Relaxed structures from a DFT study of As substituting for Si at the Σ13 (510)[001] symmetric tilt grain boundary in diamond-cubic Si

They can include metastable forms and reference structures, such as a clean host or a free molecule. Learned potentials proposed many of the starting structures, and made any amorphous part.

A periodic cell (AsSi231), relaxed in r2SCAN:
232
Lattice="10.8885 0 0 5.4442 13.8801 0 0 0 31.4618" pbc="T T T"
Si 5.045 6.419 0.22
Si 10.49 6.419 0.22
Si 5.802 10.139 0.285
Si 11.247 10.139 0.285
Si 4.027 8.53 0.518
Si 9.471 8.53 0.518
Si 3.292 4.958 0.941
Si 8.736 4.958 0.941
Si 5.906 2.29 1.014
Si 11.35 2.29 1.013
Si 6.97 6.298 1.738
Si 12.414 6.298 1.739
Si 8.003 12.911 1.992
Si 13.448 12.911 1.992
Si 6.308 11.19 2.31
Si 11.753 11.19 2.309
Si 4.545 3.69 2.416
Si 9.989 3.69 2.415
Si 8.404 8.018 2.612
Si 13.848 8.018 2.612
Si 1.581 1.036 2.748
Si 7.026 1.036 2.749
Si 9.877 12.276 3.318
Si 15.32 12.277 3.32
Si 5.811 5.3 3.49
Si 11.255 5.3 3.491
Si 7.234 9.666 3.834
Si 12.679 9.667 3.835
Si 3.053 2.568 3.851
Si 8.498 2.568 3.851
Si 4.373 6.98 4.298
Si 9.818 6.98 4.298
Si 0.256 0.053 4.413
Si 5.7 0.052 4.412
Si 1.765 4.218 4.986
Si 7.21 4.22 4.985
Si 8.607 11.179 4.978
Si 14.051 11.179 4.981
Si 5.793 8.572 5.368
Si 11.237 8.572 5.368
Si 4.381 1.597 5.535
Si 9.825 1.598 5.536
Si 7.155 12.811 5.94
Si 12.598 12.812 5.943
Si 3.082 5.895 5.964
Si 8.526 5.897 5.965
Si 5.789 3.19 6.563
Si 11.235 3.189 6.568
Si 4.504 10.131 6.57
Si 9.946 10.131 6.568
Si 7.137 7.491 7.007
Si 12.581 7.489 7.006
Si 3.044 0.495 7.099
Si 8.491 0.493 7.101
Si 4.433 4.84 7.567
Si 9.876 4.841 7.569
Si 5.832 11.771 7.603
Si 11.27 11.77 7.603
Si 13.995 9.046 8.116
Si 8.549 9.051 8.118
Si 1.71 2.099 8.161
Si 7.158 2.103 8.156
Si 5.771 6.445 8.626
Si 11.216 6.445 8.628
Si 9.859 13.328 8.711
Si 15.313 13.332 8.709
Si 12.672 10.687 9.145
Si 3.07 3.749 9.16
Si 8.514 3.749 9.163
Si 7.225 10.687 9.155
Si 5.791 1.051 9.749
Si 11.249 1.042 9.764
Si 4.432 8.007 9.782
Si 9.872 8.009 9.782
Si 7.104 5.343 10.193
Si 12.547 5.34 10.194
Si 13.982 12.231 10.34
Si 8.508 12.263 10.349
Si 4.484 2.725 10.745
Si 9.931 2.72 10.74
Si 5.886 9.64 10.747
Si 11.345 9.636 10.743
Si 2.981 6.883 11.315
Si 8.426 6.885 11.318
Si 12.601 13.866 11.349
Si 7.096 13.841 11.432
Si 5.774 4.373 11.876
Si 11.22 4.367 11.878
Si 9.922 11.115 11.867
Si 4.521 11.155 11.899
Si 3.082 1.641 12.233
Si 8.538 1.649 12.247
Si 7.153 8.542 12.408
Si 12.6 8.539 12.412
Si 4.302 5.9 12.983
Si 9.749 5.898 12.98
Si 5.686 12.808 13.12
As 11.132 12.82 13.107
Si 1.819 3.246 13.321
Si 7.262 3.255 13.316
Si 9.031 9.621 13.436
Si 14.476 9.63 13.416
Si 5.283 7.907 13.739
Si 10.731 7.902 13.74
Si 9.688 0.641 13.995
Si 4.211 0.708 14.032
Si 3.183 4.642 14.721
Si 8.628 4.649 14.723
Si 6.019 1.993 14.805
Si 11.441 1.99 14.798
Si 6.751 12.299 15.213
Si 12.215 12.303 15.286
Si 8.519 10.687 15.449
Si 13.974 10.672 15.444
Si 2.303 0.542 15.532
Si 7.78 0.547 15.516
Si 5.073 3.748 16.027
Si 10.515 3.752 16.026
Si 5.839 7.457 15.954
Si 11.284 7.454 15.956
Si 6.859 5.346 16.255
Si 12.303 5.343 16.255
Si 7.59 8.919 16.672
Si 13.034 8.918 16.673
Si 4.984 11.599 16.744
Si 10.413 11.591 16.756
Si 3.914 7.582 17.473
Si 9.358 7.582 17.472
Si 2.88 0.973 17.741
Si 8.326 0.969 17.738
Si 10.02 2.693 18.048
Si 4.576 2.692 18.051
Si 6.34 10.191 18.145
Si 11.789 10.191 18.148
Si 2.481 5.864 18.348
Si 7.926 5.864 18.348
Si 9.298 12.846 18.492
Si 14.748 12.841 18.486
Si 1.006 1.607 19.063
Si 6.452 1.605 19.061
Si 5.075 8.581 19.222
Si 10.518 8.582 19.222
Si 3.65 4.217 19.573
Si 9.094 4.217 19.572
Si 7.828 11.308 19.588
Si 13.276 11.31 19.588
Si 6.511 6.901 20.031
Si 11.955 6.902 20.031
Si 10.629 13.829 20.153
Si 16.072 13.828 20.151
Si 2.279 2.705 20.72
Si 7.724 2.704 20.719
Si 9.119 9.659 20.72
Si 14.564 9.659 20.72
Si 5.094 5.311 21.105
Si 10.537 5.311 21.104
Si 6.502 12.284 21.272
Si 11.948 12.283 21.273
Si 3.732 1.07 21.684
Si 9.176 1.07 21.683
Si 7.803 7.981 21.698
Si 13.248 7.981 21.699
Si 6.383 3.751 22.307
Si 11.827 3.752 22.308
Si 5.092 10.69 22.301
Si 10.536 10.691 22.301
Si 3.747 6.388 22.743
Si 9.191 6.388 22.743
Si 7.837 13.386 22.838
Si 13.282 13.386 22.839
Si 5.061 2.112 23.345
Si 10.505 2.112 23.344
Si 6.453 9.04 23.3
Si 11.897 9.04 23.3
Si 2.339 4.83 23.855
Si 7.783 4.829 23.855
Si 9.174 11.781 23.895
Si 14.618 11.781 23.895
Si 5.117 7.435 24.359
Si 10.561 7.435 24.359
Si 1.025 0.552 24.456
Si 6.47 0.552 24.456
Si 3.661 3.191 24.892
Si 9.106 3.191 24.892
Si 7.814 10.13 24.894
Si 13.258 10.13 24.895
Si 6.455 5.872 25.515
Si 11.899 5.872 25.515
Si 5.082 12.837 25.498
Si 10.526 12.838 25.498
Si 3.781 8.538 25.924
Si 9.226 8.537 25.924
Si 2.372 1.632 26.094
Si 7.817 1.632 26.094
Si 5.003 4.239 26.48
Si 10.447 4.239 26.48
Si 6.398 11.16 26.476
Si 11.841 11.16 26.476
Si 7.907 6.993 27.047
Si 13.351 6.993 27.047
Si 3.79 0.04 27.164
Si 9.235 0.04 27.164
Si 6.374 2.727 27.626
Si 11.818 2.727 27.626
Si 5.109 9.509 27.61
Si 10.553 9.509 27.61
Si 7.797 12.24 27.971
Si 13.241 12.241 27.971
Si 3.732 5.337 28.14
Si 9.176 5.337 28.14
Si 6.581 7.976 28.711
Si 12.026 7.976 28.711
Si 5.205 1.079 28.849
Si 10.649 1.079 28.849
Si 9.063 10.631 29.047
Si 14.507 10.631 29.047
Si 1.856 4.25 29.151
Si 7.3 4.25 29.15
Si 5.605 5.971 29.468
Si 11.049 5.971 29.468
Si 6.638 13.239 29.722
Si 12.082 13.239 29.723
Si 7.702 9.229 30.447
Si 13.146 9.229 30.447
Si 4.872 11.899 30.52
Si 10.316 11.899 30.521
Si 4.137 1.592 30.942
Si 9.581 1.592 30.942
Si 2.361 3.199 31.176
Si 7.805 3.199 31.175
Si 8.563 13.361 31.241
Si 14.008 13.361 31.241

A periodic cell (AsSi231), relaxed in r2SCAN:
232
Lattice="10.8885 0 0 5.4442 13.8801 0 0 0 31.4618" pbc="T T T"
Si 5.045 6.42 0.219
Si 10.49 6.42 0.219
Si 5.803 10.138 0.285
Si 11.247 10.138 0.285
Si 4.027 8.531 0.519
Si 9.471 8.531 0.519
Si 3.293 4.958 0.941
Si 8.737 4.958 0.94
Si 5.907 2.289 1.013
Si 11.351 2.289 1.014
Si 6.97 6.298 1.738
Si 12.414 6.298 1.738
Si 8.004 12.91 1.993
Si 13.448 12.91 1.993
Si 6.308 11.189 2.31
Si 11.752 11.189 2.31
Si 4.546 3.69 2.414
Si 9.99 3.69 2.414
Si 8.403 8.018 2.612
Si 13.848 8.018 2.612
Si 1.582 1.036 2.749
Si 7.027 1.036 2.749
Si 9.876 12.275 3.32
Si 15.32 12.275 3.32
Si 5.811 5.3 3.49
Si 11.256 5.3 3.49
Si 8.5 2.568 3.85
Si 7.234 9.666 3.835
Si 12.679 9.666 3.835
Si 3.055 2.568 3.85
Si 4.373 6.979 4.297
Si 9.818 6.979 4.297
Si 0.256 0.052 4.413
Si 5.7 0.052 4.413
Si 1.766 4.218 4.984
Si 7.211 4.218 4.984
Si 8.606 11.178 4.98
Si 14.05 11.178 4.981
Si 5.792 8.571 5.367
Si 11.236 8.571 5.367
Si 4.382 1.596 5.536
Si 9.827 1.597 5.536
Si 7.153 12.81 5.944
Si 12.598 12.811 5.943
Si 3.082 5.896 5.963
Si 8.527 5.896 5.963
Si 5.793 3.189 6.565
Si 11.238 3.189 6.566
Si 4.503 10.13 6.569
Si 9.946 10.129 6.568
Si 7.138 7.49 7.005
Si 12.582 7.49 7.005
Si 3.046 0.493 7.1
Si 8.49 0.493 7.099
Si 4.433 4.84 7.566
Si 9.878 4.84 7.566
Si 5.826 11.768 7.605
Si 11.27 11.768 7.603
Si 8.548 9.05 8.116
Si 13.992 9.049 8.117
Si 1.711 2.099 8.16
Si 7.157 2.1 8.158
Si 5.77 6.444 8.624
Si 11.215 6.445 8.623
Si 9.861 13.325 8.714
Si 15.304 13.328 8.714
Si 3.071 3.75 9.16
Si 8.515 3.75 9.16
Si 7.225 10.688 9.153
Si 12.669 10.688 9.15
Si 5.797 1.043 9.755
Si 11.246 1.04 9.759
Si 4.432 8.008 9.779
Si 9.874 8.007 9.779
Si 7.104 5.342 10.191
Si 12.548 5.341 10.19
Si 13.961 12.246 10.351
Si 8.515 12.251 10.353
Si 4.486 2.719 10.741
Si 9.934 2.72 10.739
Si 5.886 9.641 10.742
Si 11.333 9.638 10.739
Si 2.982 6.884 11.312
Si 8.424 6.886 11.313
Si 7.095 13.839 11.424
Si 12.552 13.849 11.414
Si 5.775 4.368 11.875
Si 11.22 4.369 11.875
Si 9.951 11.139 11.885
Si 4.516 11.157 11.884
Si 3.076 1.644 12.229
Si 8.531 1.648 12.235
Si 7.152 8.542 12.404
Si 12.594 8.537 12.403
Si 4.302 5.897 12.979
Si 9.746 5.898 12.977
Si 5.683 12.803 13.109
Si 11.075 12.853 13.056
Si 1.814 3.249 13.318
Si 7.265 3.253 13.316
Si 9.033 9.622 13.419
Si 14.479 9.624 13.396
Si 5.283 7.902 13.734
Si 10.726 7.902 13.734
Si 9.694 0.639 13.976
Si 4.225 0.657 13.996
Si 3.18 4.65 14.719
Si 8.624 4.657 14.721
Si 6 1.987 14.785
Si 11.446 1.986 14.798
Si 6.747 12.295 15.204
As 12.194 12.272 15.193
Si 14.049 10.647 15.449
Si 8.524 10.694 15.43
Si 2.308 0.528 15.52
Si 7.782 0.562 15.506
Si 11.283 7.466 15.949
Si 5.081 3.75 16.022
Si 10.521 3.753 16.02
Si 5.838 7.476 15.952
Si 6.856 5.361 16.251
Si 12.303 5.355 16.253
Si 7.602 8.929 16.67
Si 13.037 8.925 16.668
Si 5 11.6 16.754
Si 10.365 11.561 16.794
Si 3.915 7.588 17.468
Si 9.359 7.585 17.467
Si 2.879 0.976 17.73
Si 8.322 0.959 17.738
Si 4.577 2.694 18.045
Si 10.02 2.69 18.04
Si 6.356 10.189 18.156
Si 11.8 10.196 18.151
Si 2.478 5.871 18.349
Si 7.922 5.87 18.347
Si 14.749 12.835 18.489
Si 9.285 12.854 18.508
Si 1.006 1.606 19.056
Si 6.449 1.604 19.058
Si 5.077 8.583 19.222
Si 10.52 8.583 19.218
Si 3.651 4.22 19.569
Si 9.092 4.215 19.565
Si 7.831 11.304 19.604
Si 13.281 11.31 19.598
Si 6.51 6.902 20.033
Si 11.955 6.903 20.034
Si 10.629 13.829 20.158
Si 16.074 13.827 20.151
Si 2.279 2.706 20.715
Si 7.724 2.703 20.716
Si 9.129 9.661 20.724
Si 14.569 9.659 20.723
Si 5.093 5.311 21.105
Si 10.535 5.311 21.101
Si 6.498 12.281 21.279
Si 11.948 12.282 21.277
Si 3.73 1.071 21.685
Si 9.177 1.068 21.682
Si 7.806 7.983 21.697
Si 13.25 7.982 21.7
Si 6.383 3.75 22.306
Si 11.828 3.753 22.305
Si 5.091 10.688 22.307
Si 10.541 10.688 22.307
Si 3.749 6.389 22.744
Si 9.191 6.389 22.741
Si 7.837 13.385 22.839
Si 13.284 13.386 22.84
Si 5.062 2.112 23.345
Si 10.507 2.112 23.342
Si 6.457 9.04 23.302
Si 11.902 9.039 23.305
Si 2.339 4.83 23.854
Si 7.784 4.829 23.853
Si 9.175 11.78 23.896
Si 14.618 11.779 23.899
Si 5.119 7.435 24.359
Si 10.562 7.434 24.358
Si 1.026 0.551 24.456
Si 6.47 0.551 24.457
Si 3.662 3.192 24.891
Si 9.107 3.191 24.89
Si 7.817 10.129 24.897
Si 13.261 10.128 24.9
Si 6.457 5.872 25.515
Si 11.9 5.872 25.515
Si 5.082 12.837 25.499
Si 10.527 12.836 25.499
Si 3.785 8.537 25.926
Si 9.228 8.537 25.925
Si 2.373 1.632 26.094
Si 7.817 1.632 26.093
Si 5.003 4.239 26.48
Si 10.448 4.238 26.479
Si 6.399 11.159 26.477
Si 11.842 11.158 26.478
Si 7.909 6.993 27.047
Si 13.353 6.993 27.047
Si 3.791 0.039 27.164
Si 9.235 0.039 27.165
Si 6.375 2.727 27.626
Si 11.819 2.726 27.626
Si 5.111 9.508 27.611
Si 10.554 9.507 27.611
Si 7.798 12.239 27.972
Si 13.242 12.239 27.972
Si 3.733 5.337 28.14
Si 9.178 5.336 28.14
Si 6.584 7.976 28.712
Si 12.028 7.976 28.712
Si 5.205 1.078 28.849
Si 10.65 1.078 28.849
Si 9.064 10.629 29.046
Si 14.509 10.629 29.046
Si 1.857 4.25 29.151
Si 7.301 4.25 29.15
Si 5.606 5.971 29.468
Si 11.05 5.971 29.468
Si 6.638 13.237 29.723
Si 12.082 13.237 29.723
Si 7.703 9.229 30.448
Si 13.147 9.23 30.447
Si 4.872 11.898 30.521
Si 10.316 11.897 30.521
Si 4.138 1.59 30.942
Si 9.582 1.59 30.943
Si 2.363 3.199 31.176
Si 7.807 3.199 31.175
Si 8.563 13.359 31.241
Si 14.007 13.359 31.241

A periodic cell (AsSi231), relaxed in r2SCAN:
232
Lattice="10.8885 0 0 5.4442 13.8801 0 0 0 31.4618" pbc="T T T"
Si 5.047 6.418 0.222
Si 10.491 6.417 0.222
Si 5.803 10.138 0.287
Si 11.247 10.138 0.287
Si 4.028 8.529 0.522
Si 9.472 8.529 0.521
Si 3.293 4.956 0.943
Si 8.737 4.956 0.943
Si 5.907 2.288 1.015
Si 11.351 2.289 1.016
Si 6.971 6.295 1.742
Si 12.415 6.295 1.741
Si 8.004 12.909 1.995
Si 13.448 12.908 1.995
Si 6.309 11.188 2.312
Si 11.753 11.187 2.313
Si 4.545 3.687 2.417
Si 9.989 3.688 2.418
Si 8.404 8.017 2.615
Si 13.848 8.016 2.616
Si 1.581 1.034 2.752
Si 7.026 1.034 2.751
Si 9.876 12.275 3.322
Si 15.321 12.274 3.322
Si 5.811 5.297 3.494
Si 11.255 5.298 3.493
Si 7.234 9.665 3.838
Si 12.678 9.664 3.84
Si 3.054 2.566 3.853
Si 8.498 2.566 3.853
Si 4.373 6.977 4.302
Si 9.818 6.978 4.301
Si 0.255 0.051 4.417
Si 5.7 0.051 4.415
Si 1.765 4.216 4.988
Si 7.209 4.216 4.989
Si 8.607 11.177 4.983
Si 14.05 11.178 4.984
Si 5.791 8.57 5.371
Si 11.235 8.569 5.375
Si 4.381 1.596 5.539
Si 9.823 1.595 5.54
Si 7.154 12.81 5.946
Si 12.596 12.81 5.947
Si 3.08 5.894 5.969
Si 8.525 5.895 5.967
Si 5.79 3.187 6.571
Si 11.234 3.187 6.567
Si 4.501 10.129 6.573
Si 9.945 10.13 6.574
Si 7.136 7.489 7.009
Si 12.581 7.486 7.015
Si 3.046 0.493 7.103
Si 8.486 0.494 7.105
Si 4.431 4.838 7.573
Si 9.876 4.837 7.569
Si 5.827 11.768 7.606
Si 11.27 11.77 7.608
Si 8.545 9.05 8.121
Si 13.989 9.05 8.122
Si 1.709 2.098 8.16
Si 7.148 2.098 8.167
Si 5.767 6.446 8.63
Si 11.21 6.438 8.635
Si 9.862 13.329 8.717
Si 15.307 13.327 8.713
Si 3.067 3.745 9.166
Si 8.511 3.75 9.161
Si 7.223 10.689 9.158
Si 12.668 10.691 9.158
Si 5.796 1.041 9.772
Si 11.245 1.04 9.759
Si 4.428 8.011 9.786
Si 9.873 8.008 9.784
Si 7.101 5.341 10.194
Si 12.548 5.334 10.203
Si 8.52 12.248 10.353
Si 13.964 12.252 10.351
Si 9.93 2.718 10.738
Si 11.326 9.643 10.746
Si 4.477 2.721 10.755
Si 5.883 9.647 10.751
Si 2.974 6.887 11.318
Si 8.419 6.888 11.315
Si 7.097 13.835 11.419
Si 12.546 13.835 11.426
Si 5.77 4.369 11.877
Si 11.204 4.365 11.886
Si 4.507 11.16 11.896
Si 9.958 11.157 11.893
Si 8.518 1.654 12.229
Si 3.081 1.621 12.251
Si 7.148 8.544 12.411
Si 12.594 8.547 12.408
Si 4.299 5.899 12.979
Si 9.743 5.909 12.984
Si 5.699 12.809 13.107
Si 11.147 12.8 13.107
Si 1.839 3.264 13.315
Si 7.253 3.254 13.322
Si 9.025 9.636 13.417
Si 14.47 9.634 13.419
Si 5.273 7.909 13.739
Si 10.721 7.916 13.737
Si 4.274 0.631 13.986
Si 9.657 0.609 13.962
Si 3.188 4.658 14.738
Si 8.61 4.674 14.717
Si 6.003 1.993 14.802
As 11.437 1.982 14.834
Si 6.738 12.285 15.209
Si 12.199 12.299 15.209
Si 8.528 10.692 15.441
Si 13.972 10.691 15.442
Si 2.389 0.473 15.521
Si 7.757 0.539 15.519
Si 5.072 3.759 16.029
Si 5.835 7.474 15.954
Si 11.28 7.476 15.952
Si 10.472 3.823 16.059
Si 6.846 5.36 16.26
Si 12.303 5.367 16.255
Si 7.594 8.931 16.67
Si 13.039 8.931 16.671
Si 4.977 11.594 16.748
Si 10.426 11.604 16.741
Si 3.913 7.589 17.472
Si 9.359 7.589 17.473
Si 2.888 0.983 17.735
Si 8.328 0.968 17.732
Si 4.582 2.7 18.049
Si 10.015 2.69 18.052
Si 11.785 10.196 18.147
Si 6.343 10.192 18.15
Si 7.923 5.874 18.348
Si 2.482 5.871 18.352
Si 9.301 12.845 18.482
Si 14.747 12.842 18.486
Si 1.009 1.607 19.053
Si 6.455 1.607 19.057
Si 5.074 8.584 19.226
Si 10.52 8.586 19.224
Si 3.652 4.221 19.572
Si 9.093 4.225 19.57
Si 7.83 11.312 19.589
Si 13.274 11.31 19.588
Si 6.508 6.905 20.035
Si 11.953 6.906 20.034
Si 10.627 13.831 20.147
Si 16.072 13.829 20.149
Si 2.28 2.707 20.715
Si 7.725 2.707 20.716
Si 9.12 9.663 20.72
Si 14.564 9.662 20.721
Si 5.094 5.314 21.107
Si 10.538 5.313 21.105
Si 6.504 12.286 21.272
Si 11.946 12.286 21.27
Si 3.732 1.071 21.681
Si 9.177 1.072 21.682
Si 7.804 7.985 21.699
Si 13.249 7.984 21.699
Si 6.384 3.753 22.306
Si 11.827 3.752 22.305
Si 5.092 10.693 22.301
Si 10.537 10.692 22.301
Si 3.748 6.39 22.744
Si 9.191 6.39 22.743
Si 7.839 13.388 22.838
Si 13.282 13.388 22.836
Si 5.062 2.113 23.342
Si 10.507 2.113 23.344
Si 6.453 9.042 23.301
Si 11.897 9.041 23.301
Si 2.34 4.83 23.854
Si 7.784 4.83 23.854
Si 9.175 11.782 23.896
Si 14.619 11.782 23.895
Si 5.118 7.436 24.36
Si 10.562 7.435 24.359
Si 1.027 0.552 24.456
Si 6.471 0.552 24.455
Si 3.663 3.192 24.891
Si 9.107 3.192 24.891
Si 7.816 10.13 24.896
Si 13.26 10.13 24.895
Si 6.456 5.872 25.515
Si 11.9 5.872 25.515
Si 5.083 12.838 25.498
Si 10.528 12.838 25.498
Si 3.783 8.538 25.926
Si 9.227 8.537 25.925
Si 2.374 1.632 26.094
Si 7.818 1.632 26.093
Si 5.004 4.239 26.48
Si 10.448 4.238 26.48
Si 6.399 11.16 26.477
Si 11.843 11.16 26.477
Si 7.909 6.993 27.048
Si 13.353 6.992 27.047
Si 3.793 0.04 27.165
Si 9.236 0.04 27.165
Si 6.376 2.726 27.626
Si 11.82 2.726 27.627
Si 5.111 9.508 27.611
Si 10.555 9.508 27.611
Si 7.799 12.24 27.972
Si 13.243 12.24 27.973
Si 3.734 5.336 28.141
Si 9.178 5.336 28.14
Si 6.583 7.975 28.713
Si 12.028 7.975 28.712
Si 5.207 1.078 28.85
Si 10.651 1.078 28.85
Si 9.065 10.63 29.049
Si 14.509 10.63 29.048
Si 1.858 4.249 29.152
Si 7.302 4.249 29.152
Si 5.606 5.97 29.47
Si 11.05 5.97 29.469
Si 6.64 13.237 29.724
Si 12.084 13.237 29.724
Si 7.703 9.229 30.449
Si 13.147 9.228 30.449
Si 4.874 11.898 30.522
Si 10.318 11.898 30.523
Si 4.139 1.591 30.943
Si 9.583 1.59 30.944
Si 2.363 3.198 31.177
Si 7.807 3.198 31.177
Si 8.565 13.36 31.243
Si 14.009 13.359 31.244

A periodic cell (AsSi231), relaxed in r2SCAN:
232
Lattice="10.8885 0 0 5.4442 13.8801 0 0 0 31.4618" pbc="T T T"
Si 5.044 6.419 0.219
Si 10.488 6.419 0.219
Si 5.8 10.14 0.285
Si 11.244 10.139 0.285
Si 4.025 8.53 0.519
Si 9.469 8.53 0.519
Si 3.29 4.958 0.94
Si 8.734 4.958 0.941
Si 5.904 2.29 1.012
Si 11.347 2.29 1.012
Si 6.968 6.297 1.738
Si 12.412 6.297 1.738
Si 7.999 12.911 1.993
Si 13.444 12.91 1.993
Si 6.304 11.189 2.311
Si 11.748 11.189 2.311
Si 4.542 3.689 2.414
Si 9.986 3.689 2.415
Si 8.4 8.018 2.613
Si 13.845 8.018 2.613
Si 1.575 1.036 2.748
Si 7.022 1.036 2.748
Si 9.871 12.276 3.321
Si 15.316 12.275 3.322
Si 5.808 5.299 3.49
Si 11.252 5.3 3.49
Si 3.049 2.567 3.848
Si 8.494 2.568 3.85
Si 7.231 9.666 3.836
Si 12.675 9.665 3.837
Si 4.37 6.978 4.298
Si 9.814 6.979 4.298
Si 0.25 0.052 4.415
Si 5.696 0.052 4.413
Si 1.762 4.217 4.983
Si 7.207 4.218 4.984
Si 8.602 11.178 4.982
Si 14.046 11.178 4.983
Si 5.788 8.57 5.369
Si 11.232 8.571 5.37
Si 4.374 1.596 5.532
Si 9.818 1.596 5.537
Si 7.147 12.81 5.945
Si 12.591 12.811 5.945
Si 3.078 5.895 5.963
Si 8.521 5.897 5.963
Si 5.783 3.187 6.559
Si 11.23 3.188 6.562
Si 4.497 10.128 6.572
Si 9.942 10.131 6.573
Si 7.134 7.491 7.008
Si 12.579 7.489 7.007
Si 3.041 0.493 7.099
Si 8.481 0.494 7.103
Si 4.431 4.84 7.565
Si 9.872 4.838 7.565
Si 5.821 11.767 7.607
Si 11.266 11.77 7.609
Si 13.986 9.049 8.121
Si 8.542 9.052 8.121
Si 1.703 2.098 8.153
Si 7.137 2.099 8.157
Si 5.765 6.446 8.626
Si 11.205 6.446 8.625
Si 9.856 13.33 8.717
Si 15.299 13.325 8.714
Si 8.498 3.751 9.148
Si 3.065 3.746 9.152
Si 7.218 10.69 9.159
Si 12.665 10.69 9.157
Si 5.792 1.041 9.769
Si 11.241 1.038 9.753
Si 4.426 8.006 9.785
Si 9.872 8.011 9.784
Si 7.1 5.342 10.191
Si 12.555 5.344 10.181
Si 13.958 12.249 10.357
Si 8.515 12.252 10.357
Si 4.479 2.735 10.742
Si 9.899 2.698 10.72
Si 11.325 9.646 10.749
Si 5.882 9.639 10.75
Si 2.973 6.888 11.321
Si 8.424 6.883 11.313
Si 7.078 13.835 11.426
Si 12.536 13.839 11.427
Si 11.151 4.383 11.803
Si 5.773 4.371 11.876
Si 4.51 11.154 11.895
Si 9.954 11.159 11.897
Si 3.106 1.602 12.229
Si 8.515 1.642 12.242
Si 7.152 8.539 12.412
Si 12.594 8.547 12.41
Si 4.308 5.904 12.978
Si 9.742 5.903 12.992
Si 5.682 12.806 13.118
Si 11.131 12.81 13.113
As 1.806 3.273 13.297
Si 7.256 3.257 13.319
Si 9.026 9.633 13.421
Si 14.471 9.632 13.422
Si 5.278 7.91 13.742
Si 10.725 7.911 13.74
Si 4.258 0.65 14.01
Si 9.691 0.644 13.986
Si 8.627 4.652 14.725
Si 6.008 2 14.804
Si 11.437 1.98 14.828
Si 3.234 4.711 14.78
Si 6.753 12.303 15.212
Si 12.2 12.307 15.212
Si 8.534 10.696 15.444
Si 13.973 10.694 15.444
Si 2.329 0.535 15.512
Si 7.767 0.543 15.513
Si 5.098 3.765 16.048
Si 10.515 3.769 16.026
Si 5.853 7.466 15.953
Si 11.294 7.466 15.953
Si 6.878 5.359 16.264
Si 12.305 5.352 16.267
Si 7.606 8.931 16.668
Si 13.05 8.928 16.668
Si 4.984 11.6 16.744
Si 10.433 11.601 16.744
Si 3.926 7.586 17.469
Si 9.369 7.591 17.475
Si 2.888 0.979 17.728
Si 8.331 0.973 17.728
Si 10.026 2.692 18.045
Si 4.583 2.696 18.056
Si 6.347 10.194 18.143
Si 11.794 10.194 18.144
Si 2.495 5.873 18.352
Si 7.939 5.878 18.355
Si 9.307 12.848 18.48
Si 14.752 12.847 18.483
Si 1.015 1.609 19.056
Si 6.46 1.607 19.058
Si 5.083 8.585 19.222
Si 10.529 8.589 19.225
Si 3.657 4.221 19.577
Si 9.103 4.221 19.569
Si 7.834 11.315 19.582
Si 13.28 11.314 19.584
Si 6.517 6.907 20.035
Si 11.96 6.905 20.033
Si 10.632 13.831 20.147
Si 16.078 13.832 20.147
Si 2.283 2.708 20.718
Si 7.731 2.708 20.716
Si 9.124 9.665 20.717
Si 14.569 9.663 20.717
Si 5.1 5.315 21.107
Si 10.543 5.313 21.105
Si 6.508 12.287 21.269
Si 11.951 12.285 21.269
Si 3.736 1.072 21.681
Si 9.181 1.073 21.681
Si 7.809 7.987 21.699
Si 13.254 7.985 21.698
Si 6.389 3.753 22.306
Si 11.831 3.753 22.307
Si 5.096 10.694 22.299
Si 10.54 10.694 22.3
Si 3.752 6.392 22.743
Si 9.195 6.391 22.742
Si 7.841 13.389 22.836
Si 13.285 13.389 22.835
Si 5.066 2.115 23.342
Si 10.509 2.114 23.343
Si 6.456 9.043 23.3
Si 11.9 9.042 23.299
Si 2.343 4.832 23.854
Si 7.787 4.832 23.854
Si 9.178 11.783 23.894
Si 14.621 11.783 23.893
Si 5.12 7.438 24.359
Si 10.565 7.437 24.358
Si 1.028 0.553 24.454
Si 6.473 0.553 24.454
Si 3.665 3.193 24.89
Si 9.108 3.193 24.89
Si 7.817 10.133 24.894
Si 13.261 10.132 24.893
Si 6.457 5.874 25.515
Si 11.902 5.873 25.515
Si 5.084 12.839 25.496
Si 10.528 12.84 25.497
Si 3.783 8.539 25.924
Si 9.228 8.539 25.923
Si 2.375 1.634 26.092
Si 7.818 1.634 26.092
Si 5.004 4.24 26.479
Si 10.449 4.24 26.479
Si 6.399 11.162 26.476
Si 11.843 11.161 26.475
Si 7.909 6.995 27.047
Si 13.353 6.995 27.047
Si 3.792 0.042 27.163
Si 9.236 0.041 27.163
Si 6.375 2.728 27.625
Si 11.82 2.728 27.625
Si 5.109 9.511 27.61
Si 10.554 9.511 27.61
Si 7.798 12.242 27.971
Si 13.242 12.242 27.971
Si 3.733 5.337 28.139
Si 9.177 5.338 28.139
Si 6.582 7.977 28.711
Si 12.026 7.977 28.711
Si 5.205 1.08 28.848
Si 10.649 1.08 28.848
Si 9.063 10.632 29.047
Si 14.507 10.632 29.047
Si 7.3 4.251 29.15
Si 1.856 4.25 29.15
Si 5.605 5.972 29.467
Si 11.049 5.972 29.468
Si 6.638 13.239 29.722
Si 12.082 13.239 29.722
Si 7.701 9.23 30.447
Si 13.145 9.23 30.447
Si 4.871 11.9 30.521
Si 10.315 11.9 30.521
Si 4.136 1.592 30.941
Si 9.58 1.592 30.941
Si 2.36 3.199 31.175
Si 7.804 3.199 31.175
Si 8.562 13.361 31.242
Si 14.006 13.361 31.242
